Relaxed structures from a DFT study of interstitial H near the interface of amorphous Al2O3 on β-Ga2O3(-201)

They can include metastable forms and reference structures, such as a clean host or a free molecule. Learned potentials proposed many of the starting structures, and made any amorphous part.

A periodic cell (Al48Ga60HO162, charge +1), relaxed in r2SCAN:
271
Lattice="10.5862 0 0 0.3246 10.5813 0 0 0 25.3893" pbc="T T T"
Al 0.476 9.952 0.043
Ga 6.04 8.71 0.221
Ga 9.9 2.303 0.342
Ga 1.71 4.344 0.334
Ga 3.734 6.675 0.284
Ga 7.87 0.186 0.44
O 3.418 4.872 0.788
O 5.494 6.98 0.823
O 1.014 2.764 1.018
O 0.412 5.567 1.048
O 7.659 9.119 1.069
O 4.782 9.958 1.099
O 9.622 0.513 1.178
O 6.654 1.464 1.244
O 3.886 1.91 1.231
O 6.202 4.033 1.163
O 8.388 6.145 1.185
O 2.628 7.724 1.28
O 10.509 8.524 1.319
O 1.869 10.463 1.303
O 8.825 3.428 1.402
Ga 4.353 3.791 2.106
Ga 6.493 5.902 2.065
Ga 2.081 1.658 2.194
Ga 8.726 8.054 2.226
Ga 3.215 9.306 2.2
Ga 1.057 7.212 2.251
Ga 5.068 0.825 2.448
Ga 7.284 2.924 2.485
Ga 9.394 4.972 2.502
Ga 10.867 10.151 2.64
O 2.78 3.238 3.148
O 4.948 5.34 3.126
O 7.147 7.395 3.174
O 3.327 0.406 3.296
O 5.516 2.548 3.337
O 9.915 6.741 3.266
O 7.67 4.662 3.366
O 2.098 6.051 3.412
O 4.311 8.206 3.414
O 1.514 8.865 3.408
O 0.649 1.131 3.456
O 9.288 9.485 3.465
O 6.477 10.276 3.497
O 8.345 1.786 3.582
O 10.544 3.95 3.561
Ga 3.8 6.522 3.978
Ga 6.003 8.562 4.036
Ga 1.679 4.382 4.072
Ga 7.809 0.129 4.167
Ga 10.024 2.292 4.158
Ga 3.202 0.54 5.161
Ga 5.389 2.664 5.208
Ga 7.568 4.786 5.228
Ga 9.767 6.9 5.151
Ga 1.396 8.973 5.261
O 4.911 0.969 5.707
O 7.092 3.091 5.743
O 9.281 5.216 5.718
O 0.871 7.29 5.729
O 3.087 9.445 5.745
O 4.231 3.863 5.934
O 1.507 4.505 5.932
O 6.414 5.984 5.943
O 3.678 6.623 5.871
O 8.615 8.076 5.946
O 5.874 8.73 5.907
O 7.697 0.277 6
O 2.068 1.736 5.958
O 9.881 2.406 5.998
O 10.802 10.189 5.972
Ga 0.514 1.151 6.992
Ga 8.116 2.042 7.023
Ga 2.689 3.268 6.978
Ga 10.3 4.157 6.993
Ga 4.862 5.398 6.953
Ga 1.91 6.247 6.963
Ga 7.063 7.506 6.969
Ga 4.108 8.369 6.954
Ga 9.244 9.606 6.992
Ga 6.264 10.499 6.983
O 9.327 0.789 8.005
O 6.554 1.46 8.005
O 0.928 2.914 7.994
O 8.74 3.588 8.011
O 3.116 5.035 7.987
O 0.358 5.676 7.999
O 5.287 7.137 7.979
O 2.535 7.795 7.955
O 7.47 9.242 7.993
O 4.724 9.908 7.982
O 1.554 0.074 8.21
O 3.735 2.201 8.2
O 5.905 4.329 8.205
O 8.097 6.432 8.209
O 10.284 8.532 8.21
Ga 3.248 0.52 8.767
Ga 5.411 2.659 8.796
Ga 7.585 4.773 8.809
Ga 9.787 6.861 8.796
Ga 1.391 8.973 8.777
Ga 5.178 7.255 9.849
Ga 9.202 0.912 9.865
Ga 0.795 3.047 9.857
Ga 2.987 5.154 9.861
Ga 7.354 9.366 9.859
O 0.315 1.358 10.406
O 2.498 3.469 10.402
O 4.68 5.586 10.432
O 6.87 7.684 10.422
O 9.047 9.808 10.414
O 3.125 0.642 10.624
O 8.04 2.115 10.626
O 10.216 4.242 10.623
O 4.008 8.443 10.61
O 1.26 9.094 10.633
O 6.189 10.575 10.605
O 5.297 2.775 10.656
O 7.475 4.896 10.673
O 1.829 6.342 10.654
O 9.671 6.993 10.659
Ga 1.357 0.28 11.628
Ga 6.485 1.527 11.642
Ga 4.645 9.984 11.62
Ga 3.534 2.41 11.664
Ga 8.67 3.657 11.654
Ga 5.701 4.529 11.71
Ga 0.262 5.765 11.679
Ga 7.893 6.63 11.712
Ga 2.459 7.873 11.655
Ga 10.088 8.735 11.665
O 1.988 1.807 12.643
O 10.711 10.284 12.632
O 4.732 1.164 12.71
O 6.93 3.291 12.731
O 4.13 3.955 12.668
O 6.326 6.065 12.709
O 8.532 8.172 12.668
O 2.877 9.609 12.664
O 7.519 0.445 12.836
O 9.713 2.58 12.833
O 1.297 4.68 12.849
O 9.118 5.411 12.77
O 0.686 7.531 12.778
O 5.68 8.912 12.833
O 3.461 6.847 12.945
Ga 9.218 0.899 13.344
Ga 0.822 3.001 13.388
Ga 7.366 9.349 13.41
Ga 2.966 5.151 13.451
Ga 5.159 7.27 13.462
Al 2.787 9.722 14.431
Al 4.665 1.193 14.511
Al 6.883 3.365 14.527
Al 9.133 5.482 14.592
Al 0.557 7.63 14.588
O 6.292 1.744 14.998
O 4.442 10.137 14.953
O 8.538 3.861 15.076
O 0.184 5.963 15.114
O 1.292 0.232 15.153
O 9.084 0.97 15.184
O 0.736 2.91 15.22
O 5.662 4.514 15.204
O 2.16 8.223 15.155
O 3.521 2.292 15.347
O 2.877 5.038 15.263
O 8.008 6.664 15.319
O 5.328 7.361 15.313
O 7.261 9.476 15.256
O 9.984 8.742 15.395
Al 6.427 6.053 15.916
Al 1.856 1.708 16.004
Al 7.306 0.658 16.105
Al 4.063 3.88 16.075
Al 9.636 2.717 16.204
Al 5.558 9.037 16.162
Al 10.499 10.342 16.163
Al 1.351 5.138 16.433
Al 8.452 8.28 16.415
Al 2.333 8.292 16.953
O 5.642 0.109 17.066
O 0.104 1.361 17.127
O 7.971 2.23 17.066
O 10.47 4.162 17.184
O 8.716 10.181 17.235
O 6.732 8.064 17.344
O 3.945 9.021 17.287
O 2.638 4.143 17.423
O 6.921 5.226 17.394
O 1.503 6.762 17.351
O 2.606 1.025 17.549
O 1.03 9.434 17.46
O 5.091 3.47 17.648
O 9.295 7.184 17.704
Al 4.089 0.125 17.91
Al 6.97 3.376 18.075
Al 1.077 0.411 18.276
Al 8.211 5.912 18.356
Al 3.808 4.064 18.696
Al 0.304 7.411 18.676
Al 7.784 0.51 18.801
Al 10.208 4.077 18.912
O 8.454 4.22 18.982
Al 6.615 8.238 19.111
O 6.613 1.88 19.161
O 4.228 5.532 19.603
O 10.649 5.737 19.553
O 2.069 7.884 19.622
O 4.36 0.396 19.675
O 7.469 6.77 19.72
O 7.523 9.607 19.715
O 4.916 8.255 19.792
O 9.125 0.665 19.894
O 0.468 2.869 19.88
O 10.284 8.554 19.948
O 1.158 0.16 19.951
O 3.504 2.932 20.026
Al 3.559 7.116 20.044
Al 5.218 2.023 20.272
Al 1.216 9.11 20.833
Al 4.393 9.671 20.803
Al 10.515 1.272 20.89
Al 1.948 3.072 20.854
Al 9.04 9.597 20.866
O 5.873 3.684 20.966
Al 5.077 5.236 21.251
Al 0.258 5.799 21.298
Al 7.953 6.497 21.395
O 1.658 4.689 21.624
O 3.822 6.665 21.787
O 2.896 9.371 21.769
O 9.18 5.227 21.853
O 8.615 8.02 21.946
O 10.595 10.228 21.922
O 5.389 1.463 21.983
O 1.558 1.807 21.959
O 6.31 6.315 22.026
O 0.908 7.244 22.054
O 5.511 9.296 22.125
O 9.479 2.2 22.233
O 8.136 10.527 22.334
O 4.288 4.41 22.721
Al 2.857 5.435 22.721
Al 6.153 0.063 22.755
Al 5.605 3.13 22.754
Al 8.876 3.715 22.912
Al 5.555 7.677 22.925
Al 9.264 0.642 23.217
O 7.172 3.709 23.515
Al 3.089 9.335 23.557
Al 1.775 1.613 23.656
Al 8.632 8.311 23.691
Al 0.915 7.349 23.79
O 3.085 0.443 24.092
O 4.228 8.038 24.148
O 6.935 7.962 24.055
O 2.353 3.246 24.192
O 2.134 6.077 24.219
H 3.325 3.271 24.304
O 9.813 7.034 24.267
O 1.51 8.927 24.274
O 0.255 1.024 24.351
O 5.209 2.425 24.408
O 9.804 4.139 24.396
O 9.425 9.739 24.416
O 6.218 10.493 24.51
O 8.269 1.693 24.674
Al 4.496 0.916 25.173
Al 6.784 2.873 25.168
Al 9.561 5.639 25.32

A periodic cell (Al48Ga60HO162, charge -1), relaxed in r2SCAN:
271
Lattice="10.5862 0 0 0.3246 10.5813 0 0 0 25.3893" pbc="T T T"
Al 0.485 9.932 0.029
Ga 3.743 6.757 0.078
Ga 6.03 8.718 0.121
O 3.676 4.912 0.191
Ga 7.874 0.144 0.429
Ga 9.928 2.252 0.359
Ga 1.886 4.173 0.624
O 5.508 7.017 0.779
O 7.659 9.07 1.026
O 6.292 4.022 1.073
O 0.488 5.476 1.078
O 4.787 9.965 1.065
O 9.618 0.44 1.181
O 6.681 1.429 1.235
O 3.915 1.94 1.234
O 1.01 2.595 1.152
O 8.455 6.12 1.162
O 2.66 7.619 1.295
O 10.513 8.443 1.306
O 1.856 10.373 1.323
O 8.855 3.356 1.436
Ga 4.434 3.86 1.674
Ga 6.501 5.919 1.983
H 2.75 4.029 2.062
Ga 8.725 7.981 2.173
Ga 3.242 9.225 2.153
Ga 2.059 1.541 2.333
Ga 1.08 7.102 2.253
Ga 5.073 0.815 2.426
Ga 7.291 2.876 2.48
Ga 9.42 4.899 2.501
Ga 10.848 10.014 2.622
O 4.92 5.282 2.957
O 3.343 0.264 3.246
O 7.147 7.347 3.156
O 5.549 2.516 3.296
O 7.672 4.628 3.344
O 9.922 6.668 3.267
O 4.305 8.123 3.405
O 1.497 8.735 3.41
O 2.088 5.895 3.465
O 9.257 9.391 3.462
O 6.465 10.235 3.48
O 0.594 0.925 3.562
O 8.342 1.732 3.597
O 10.547 3.867 3.593
O 2.662 2.685 3.763
Ga 3.796 6.425 3.918
Ga 5.987 8.522 3.995
Ga 7.8 0.07 4.14
Ga 1.716 4.195 4.131
Ga 10.03 2.199 4.166
Ga 3.101 0.658 5.069
Ga 5.319 2.675 5.127
Ga 9.755 6.868 5.132
Ga 7.551 4.757 5.197
Ga 1.382 8.96 5.247
O 4.835 0.99 5.677
O 7.029 3.083 5.737
O 9.25 5.197 5.734
O 3.053 9.506 5.717
O 3.663 6.606 5.84
O 0.839 7.283 5.754
O 6.393 5.96 5.924
O 8.594 8.036 5.949
O 5.85 8.718 5.88
O 7.661 0.25 5.983
O 9.845 2.372 6.013
O 4.2 3.857 5.959
O 1.465 4.478 5.989
O 10.769 10.138 6.018
O 2.021 1.662 6.149
Ga 4.834 5.393 6.937
Ga 1.881 6.224 6.949
Ga 7.028 7.49 6.946
Ga 4.07 8.382 6.881
Ga 6.208 10.504 6.922
Ga 0.451 1.108 7.048
Ga 8.072 2.03 6.986
Ga 2.652 3.251 7.011
Ga 10.273 4.135 7
Ga 9.201 9.572 6.987
O 2.516 7.786 7.931
O 9.276 0.774 8.017
O 6.518 1.442 7.988
O 0.867 2.912 8.045
O 8.696 3.568 8.011
O 3.091 5.036 8.001
O 0.326 5.665 8.022
O 5.256 7.138 7.955
O 7.433 9.233 7.976
O 4.694 9.899 7.962
O 5.867 4.334 8.22
O 8.052 6.428 8.22
O 10.237 8.521 8.244
O 1.493 0.051 8.292
O 3.7 2.21 8.251
Ga 3.21 0.507 8.739
Ga 5.394 2.65 8.782
Ga 7.554 4.763 8.801
Ga 9.748 6.844 8.795
Ga 1.362 8.932 8.779
Ga 5.151 7.264 9.817
Ga 7.328 9.372 9.832
Ga 9.173 0.917 9.866
Ga 0.763 3.056 9.883
Ga 2.963 5.16 9.86
O 0.275 1.37 10.441
O 2.467 3.485 10.429
O 4.653 5.605 10.439
O 6.837 7.698 10.42
O 9.011 9.817 10.427
O 5.848 -0.001 10.603
O 3.107 0.643 10.62
O 8.019 2.125 10.635
O 10.19 4.254 10.647
O 3.985 8.445 10.606
O 1.232 9.082 10.644
O 5.285 2.784 10.654
O 7.452 4.903 10.673
O 1.807 6.348 10.664
O 9.641 6.995 10.667
Ga 1.341 0.281 11.622
Ga 6.465 1.535 11.639
Ga 4.626 9.988 11.606
Ga 3.52 2.414 11.653
Ga 8.645 3.668 11.665
Ga 5.684 4.54 11.701
Ga 0.239 5.777 11.691
Ga 7.87 6.643 11.702
Ga 2.441 7.878 11.66
Ga 10.066 8.741 11.663
O 1.976 1.811 12.643
O 10.693 10.286 12.637
O 4.724 1.181 12.708
O 6.919 3.311 12.739
O 4.119 3.962 12.667
O 6.31 6.076 12.707
O 8.509 8.181 12.669
O 2.864 9.615 12.664
O 7.503 0.461 12.838
O 9.696 2.593 12.844
O 9.099 5.426 12.778
O 0.667 7.537 12.789
O 5.662 8.924 12.828
O 1.282 4.689 12.858
O 3.447 6.855 12.95
Ga 9.206 0.908 13.345
Ga 0.811 3.006 13.389
Ga 7.349 9.364 13.406
Ga 2.956 5.156 13.452
Ga 5.146 7.281 13.461
Al 2.783 9.745 14.432
Al 4.661 1.222 14.509
Al 6.879 3.393 14.534
Al 9.13 5.505 14.595
Al 0.558 7.648 14.6
O 4.442 10.164 14.934
O 6.289 1.771 14.997
O 1.288 0.264 15.137
O 8.537 3.886 15.081
O 10.767 5.98 15.116
O 9.078 0.991 15.184
O 0.734 2.935 15.221
O 5.661 4.543 15.212
O 2.159 8.248 15.157
O 7.258 9.501 15.249
O 3.52 2.321 15.348
O 2.876 5.06 15.262
O 8.007 6.687 15.318
O 5.329 7.384 15.309
O 9.983 8.763 15.397
Al 6.428 6.083 15.925
Al 1.852 1.73 16.006
Al 7.301 0.683 16.11
Al 4.059 3.906 16.096
Al 9.638 2.747 16.217
Al 5.559 9.065 16.158
Al 10.497 10.366 16.169
Al 1.354 5.16 16.441
Al 8.46 8.299 16.423
O 5.639 0.138 17.049
Al 2.337 8.32 16.967
O 0.105 1.39 17.122
O 7.971 2.265 17.064
O 10.479 4.184 17.194
O 3.947 9.058 17.247
O 8.722 10.21 17.229
O 1.5 6.789 17.335
O 6.751 8.087 17.331
O 2.645 4.172 17.421
O 6.926 5.252 17.397
O 1.041 9.477 17.44
O 2.603 1.046 17.538
O 5.089 3.513 17.663
O 9.313 7.187 17.699
Al 4.09 0.15 17.907
Al 6.972 3.408 18.095
Al 1.075 0.441 18.286
Al 8.211 5.942 18.363
Al 3.8 4.11 18.722
Al 0.33 7.416 18.691
Al 7.81 0.55 18.814
Al 10.231 4.109 18.934
O 8.473 4.258 18.986
Al 6.639 8.28 19.108
O 6.628 1.911 19.16
O 4.166 5.565 19.641
O 10.73 5.747 19.568
O 2.115 7.916 19.595
O 4.369 0.451 19.651
O 7.489 6.812 19.718
O 4.932 8.352 19.687
O 7.557 9.644 19.697
O 9.165 0.707 19.875
O 0.491 2.893 19.884
O 10.3 8.607 19.888
O 1.182 0.176 19.952
O 3.482 2.941 20.003
Al 3.62 7.184 20.096
Al 5.213 2.071 20.266
Al 1.231 9.096 20.839
Al 4.422 9.72 20.782
Al 10.553 1.282 20.906
Al 1.959 3.099 20.876
O 5.824 3.722 20.937
Al 9.068 9.614 20.86
Al 5.022 5.292 21.328
Al 0.362 5.816 21.324
Al 8.002 6.49 21.393
O 1.679 4.663 21.748
O 2.927 9.428 21.75
O 9.262 5.239 21.836
O 4.123 6.877 21.771
O 0.879 7.381 21.942
O 8.65 8.037 21.915
O 10.612 10.24 21.908
O 5.4 1.471 21.957
O 1.595 1.82 21.975
O 6.421 6.221 22.071
O 5.567 9.32 22.056
O 9.523 2.207 22.233
O 8.162 10.565 22.3
Al 6.178 0.072 22.729
Al 5.606 3.13 22.746
O 4.266 4.368 22.71
Al 5.51 7.647 22.798
Al 8.914 3.732 22.893
Al 9.28 0.644 23.215
Al 2.678 4.747 23.314
O 7.207 3.668 23.448
Al 3.106 9.423 23.537
Al 1.75 1.719 23.704
Al 0.959 7.413 23.68
Al 8.638 8.279 23.671
O 6.928 7.971 23.969
O 3.075 0.528 24.1
O 2.148 6.222 24.12
O 4.277 8.17 24.148
O 2.032 3.379 24.234
O 9.871 7.029 24.224
O 1.533 8.974 24.242
O 0.252 1.015 24.365
O 5.292 2.403 24.398
O 9.741 4.124 24.42
O 9.434 9.715 24.387
O 6.227 10.495 24.48
O 8.299 1.657 24.668
Al 6.87 2.843 25.101
Al 4.513 0.951 25.151
Al 9.675 5.638 25.305

A periodic cell (Al48Ga60HO162, charge -1), relaxed in r2SCAN:
271
Lattice="10.5862 0 0 0.3246 10.5813 0 0 0 25.3893" pbc="T T T"
Al 0.443 9.906 0.043
Ga 3.648 6.722 0.205
Ga 5.996 8.636 0.172
Ga 7.797 0.168 0.418
Ga 9.908 2.216 0.398
Ga 1.621 4.265 0.391
O 5.448 6.891 0.76
O 6.847 4.167 0.921
O 3.157 5.062 0.904
O 1.045 2.656 1.035
O 7.636 9.075 1.015
H 4.965 3.446 1.098
O 0.354 5.53 1.083
O 4.806 9.816 1.109
O 9.575 0.443 1.173
O 6.634 1.453 1.245
O 3.725 1.601 1.18
O 8.44 6.238 1.207
O 2.596 7.745 1.293
O 10.488 8.483 1.316
O 1.81 10.394 1.322
O 9.089 3.276 1.663
Ga 6.543 5.853 1.949
Ga 2.087 1.561 2.189
Ga 4.149 3.973 2.206
Ga 8.708 8.03 2.192
Ga 3.249 9.295 2.159
Ga 1.06 7.197 2.266
Ga 5.056 0.861 2.401
Ga 7.31 2.931 2.405
Ga 9.453 4.956 2.506
Ga 10.845 10.111 2.643
O 7.127 7.376 3.144
O 2.75 3.202 3.211
O 4.991 5.377 3.166
O 3.315 0.364 3.329
O 9.938 6.726 3.299
O 5.591 2.495 3.369
O 7.7 4.664 3.36
O 1.477 8.83 3.437
O 0.622 1.101 3.464
O 2.109 6.046 3.474
O 4.281 8.222 3.461
O 9.254 9.46 3.465
O 6.442 10.274 3.497
O 8.299 1.785 3.641
O 10.552 3.995 3.699
Ga 3.815 6.539 3.995
Ga 6.002 8.552 3.995
Ga 7.777 0.12 4.146
Ga 9.996 2.297 4.102
Ga 1.688 4.378 4.131
Ga 3.217 0.511 5.167
Ga 5.425 2.632 5.188
Ga 7.578 4.775 5.196
Ga 9.783 6.878 5.156
Ga 1.399 8.947 5.265
O 4.904 0.961 5.762
O 7.092 3.111 5.809
O 9.264 5.225 5.786
O 0.871 7.278 5.791
O 3.074 9.434 5.799
O 3.689 6.608 5.902
O 5.882 8.71 5.903
O 7.697 0.256 6.003
O 2.089 1.712 5.981
O 9.89 2.391 5.992
O 4.257 3.828 5.955
O 1.531 4.497 5.99
O 6.429 5.96 5.962
O 8.632 8.054 5.966
O 10.813 10.163 5.996
Ga 4.881 5.371 6.95
Ga 0.52 1.14 6.972
Ga 8.134 2.027 7.008
Ga 2.714 3.243 6.986
Ga 10.309 4.135 6.993
Ga 1.925 6.23 6.994
Ga 7.072 7.488 6.956
Ga 4.124 8.346 6.955
Ga 9.248 9.592 6.983
Ga 6.276 10.477 6.978
O 9.334 0.774 8.007
O 6.579 1.434 8.029
O 0.938 2.894 8.004
O 8.767 3.557 8.049
O 3.139 5.018 8.01
O 0.372 5.649 8.042
O 5.302 7.122 7.989
O 2.555 7.773 7.999
O 7.477 9.225 7.999
O 4.742 9.88 8.008
O 1.552 0.072 8.232
O 3.741 2.191 8.235
O 5.908 4.323 8.239
O 8.094 6.43 8.237
O 10.281 8.529 8.235
Ga 3.256 0.5 8.761
Ga 5.432 2.638 8.79
Ga 7.602 4.756 8.801
Ga 9.793 6.849 8.792
Ga 1.396 8.965 8.771
Ga 5.181 7.255 9.845
Ga 9.201 0.914 9.854
Ga 0.794 3.046 9.852
Ga 2.993 5.151 9.867
Ga 7.355 9.366 9.852
O 0.307 1.363 10.422
O 2.492 3.472 10.421
O 6.866 7.692 10.44
O 9.041 9.816 10.427
O 4.678 5.595 10.456
O 3.126 0.637 10.627
O 8.045 2.111 10.639
O 10.223 4.239 10.639
O 4.014 8.439 10.623
O 1.261 9.093 10.636
O 6.192 10.572 10.615
O 5.302 2.772 10.659
O 7.48 4.894 10.676
O 1.836 6.338 10.67
O 9.674 6.993 10.664
Ga 1.357 0.279 11.623
Ga 6.486 1.528 11.643
Ga 4.646 9.984 11.621
Ga 3.537 2.408 11.658
Ga 8.672 3.657 11.655
Ga 5.707 4.527 11.706
Ga 0.264 5.767 11.682
Ga 7.897 6.631 11.706
Ga 2.46 7.875 11.658
Ga 10.09 8.736 11.66
O 1.992 1.806 12.645
O 10.711 10.284 12.635
O 4.733 1.169 12.711
O 6.932 3.295 12.736
O 4.135 3.953 12.671
O 6.333 6.064 12.713
O 8.535 8.172 12.672
O 2.876 9.61 12.666
O 7.518 0.45 12.841
O 9.713 2.585 12.84
O 9.12 5.416 12.771
O 0.687 7.536 12.783
O 5.682 8.915 12.837
O 1.299 4.683 12.856
O 3.462 6.85 12.951
Ga 9.22 0.902 13.342
Ga 0.826 3.002 13.386
Ga 2.971 5.152 13.449
Ga 7.369 9.351 13.409
Ga 5.163 7.271 13.457
Al 2.782 9.733 14.432
Al 4.659 1.207 14.511
Al 6.879 3.378 14.53
Al 9.129 5.495 14.589
Al 0.554 7.641 14.593
O 4.439 10.151 14.936
O 6.286 1.758 14.994
O 1.285 0.251 15.138
O 8.535 3.875 15.069
O 10.764 5.973 15.107
O 9.077 0.984 15.18
O 0.735 2.925 15.217
O 5.659 4.528 15.203
O 2.154 8.237 15.155
O 3.517 2.307 15.346
O 2.877 5.052 15.259
O 8.002 6.677 15.308
O 5.326 7.371 15.307
O 7.257 9.489 15.251
O 9.976 8.755 15.39
Al 6.424 6.068 15.915
Al 1.847 1.719 16.005
Al 7.295 0.675 16.109
Al 4.053 3.894 16.087
Al 9.629 2.733 16.204
Al 5.552 9.05 16.155
Al 10.491 10.356 16.164
Al 1.345 5.148 16.431
Al 8.447 8.293 16.417
O 5.628 0.125 17.047
Al 2.326 8.305 16.962
O 0.097 1.377 17.116
O 7.959 2.26 17.052
O 10.459 4.174 17.175
O 3.936 9.04 17.247
O 8.71 10.203 17.229
O 1.487 6.776 17.327
O 6.736 8.081 17.332
O 2.628 4.156 17.413
O 6.915 5.247 17.391
O 1.026 9.458 17.441
O 2.592 1.03 17.536
O 5.077 3.509 17.651
O 9.293 7.187 17.689
Al 4.076 0.129 17.902
Al 6.957 3.397 18.085
Al 1.062 0.428 18.28
Al 8.199 5.936 18.36
Al 3.789 4.104 18.709
Al 0.309 7.419 18.674
Al 7.782 0.528 18.813
Al 10.2 4.093 18.908
O 8.446 4.243 18.978
O 6.604 1.896 19.145
Al 6.612 8.265 19.108
O 10.681 5.741 19.53
O 4.346 0.424 19.647
O 4.146 5.559 19.628
O 2.079 7.897 19.591
O 7.471 6.802 19.716
O 4.907 8.332 19.698
O 7.526 9.63 19.701
O 0.448 2.859 19.84
O 1.151 0.16 19.946
O 9.13 0.688 19.881
O 10.271 8.583 19.901
O 3.454 2.915 19.969
Al 3.585 7.171 20.093
Al 5.183 2.046 20.245
Al 1.92 3.056 20.808
Al 1.205 9.086 20.839
Al 4.398 9.702 20.791
Al 10.518 1.264 20.901
O 5.765 3.706 20.908
Al 9.037 9.607 20.869
Al 5.009 5.29 21.311
Al 0.311 5.821 21.278
Al 7.97 6.498 21.396
O 1.647 4.657 21.63
O 2.893 9.395 21.741
O 9.234 5.242 21.816
O 4.067 6.845 21.772
O 5.362 1.45 21.937
O 1.564 1.812 21.945
O 8.609 8.044 21.924
O 10.584 10.23 21.908
O 0.868 7.34 21.958
O 6.385 6.228 22.061
O 5.527 9.3 22.079
O 9.512 2.208 22.231
O 8.131 10.573 22.308
Al 6.143 0.062 22.737
Al 5.572 3.108 22.714
O 4.264 4.393 22.727
Al 5.456 7.624 22.828
Al 8.893 3.735 22.88
Al 2.624 4.764 23.139
Al 9.261 0.65 23.224
O 7.178 3.652 23.352
Al 3.071 9.38 23.537
Al 1.736 1.706 23.677
Al 0.93 7.37 23.698
Al 8.593 8.299 23.681
O 3.055 0.497 24.036
O 6.887 7.948 23.992
O 2.048 3.41 24.118
O 2.119 6.128 24.145
O 9.826 7.046 24.219
O 4.214 8.107 24.158
O 1.492 8.939 24.241
O 0.238 1.01 24.355
O 5.269 2.408 24.378
O 9.684 4.177 24.422
O 9.394 9.733 24.389
O 6.206 10.492 24.489
O 8.283 1.705 24.689
Al 6.847 2.921 25.042
Al 4.477 0.934 25.107
Al 9.544 5.687 25.313
